Relaxed structures: Fm-3m CaS(100) on Pm-3m SrZrO3(100)

1 cell of CaS(100) on 1 of SrZrO3(100), with [01-1] along [010]; the film is strained by +3.0% and +3.0% in the plane and −0.9% along its normal. The learned potential PET-MAD placed the film on the substrate, for up to three pairs of terminations. DFT then relaxed up to 6 Å on each side of the interface, with the rest of the substrate held and the rest of the film rigid, and the same atoms of each slab alone.

The interface (7 Ca, 15 O, 7 S, 5 Sr and 5 Zr atoms), relaxed in r2SCAN+rVV10:
39
Lattice="4.1398 0 0 0 4.1398 0 0 0 51.2" pbc="T T F"
O 0.002 2.064 6.693
Zr 2.068 2.065 6.68
O 2.075 4.136 6.692
Sr 4.132 4.134 8.514
O 2.075 2.068 8.633
O 0.004 2.07 10.72
Zr 2.071 2.069 10.725
O 2.084 4.139 10.722
Sr 0 0 12.771
O 2.07 2.07 12.771
O 2.07 0 14.841
O 0 2.07 14.841
Zr 2.07 2.07 14.841
Sr 0 0 16.911
O 2.07 2.07 16.911
O 2.07 0 18.981
O 0 2.07 18.981
Zr 2.07 2.07 18.981
O 2.089 2.068 21.044
Sr 4.123 4.139 20.99
O 0.007 2.064 23.086
Zr 2.072 2.066 23.146
O 2.078 4.136 23.086
Sr 4.129 4.135 24.854
O 2.103 2.067 25.211
Ca 2.092 2.065 27.547
S 0.025 4.135 27.669
S 2.097 2.065 30.425
Ca 0.027 4.135 30.455
Ca 2.098 2.065 33.248
S 0.028 4.135 33.248
S 2.098 2.065 36.064
Ca 0.028 4.135 36.064
Ca 2.098 2.065 38.88
S 0.028 4.135 38.88
S 2.096 2.065 41.681
Ca 0.029 4.134 41.713
Ca 2.1 2.062 44.437
S 0.029 4.133 44.522

The strained slab of Fm-3m CaS(100) alone (7 Ca and 7 S atoms), relaxed in r2SCAN+rVV10:
14
Lattice="4.1398 0 0 0 4.1398 0 0 0 30.24" pbc="T T F"
S 0.035 4.135 6.66
Ca 2.106 2.065 6.755
S 2.105 2.066 9.501
Ca 0.035 4.136 9.478
Ca 2.105 2.067 12.304
S 0.035 4.137 12.304
S 2.105 2.067 15.12
Ca 0.035 4.137 15.12
Ca 2.105 2.067 17.936
S 0.035 4.137 17.936
S 2.103 2.066 20.736
Ca 0.036 4.136 20.768
Ca 2.107 2.063 23.492
S 0.036 4.135 23.578

The interface (7 Ca, 15 O, 7 S, 5 Sr and 5 Zr atoms), relaxed in r2SCAN+rVV10:
39
Lattice="4.1398 0 0 0 4.1398 0 0 0 51.2" pbc="T T F"
O 2.052 2.053 6.63
Sr 0.012 0.011 6.941
Zr 2.069 2.069 8.656
O 4.137 2.063 8.713
O 2.067 4.137 8.712
O 2.069 2.069 10.787
Sr 0 4.137 10.848
O 2.07 0 12.843
O 0 2.07 12.843
Zr 2.07 2.07 12.843
Sr 0 0 14.913
O 2.07 2.07 14.913
O 2.07 0 16.983
O 0 2.07 16.983
Zr 2.07 2.07 16.983
Sr 0 0 19.053
O 2.07 2.07 19.053
O 0.005 2.039 21.121
Zr 2.073 2.07 21.113
O 2.082 4.132 21.115
Sr 4.132 0.045 23.216
O 2.076 2.053 23.188
O 0.004 1.984 25.219
Zr 2.07 2.07 25.218
O 2.08 4.123 25.184
Ca 4.136 0.075 27.471
S 2.069 2.123 27.821
S 4.139 0.07 30.446
Ca 2.07 2.14 30.535
Ca 0 0.073 33.301
S 2.07 2.143 33.301
S 0 0.073 36.117
Ca 2.07 2.143 36.117
Ca 0 0.073 38.933
S 2.07 2.143 38.933
S 4.138 0.073 41.733
Ca 2.071 2.142 41.765
Ca 0.002 0.07 44.489
S 2.071 2.141 44.575
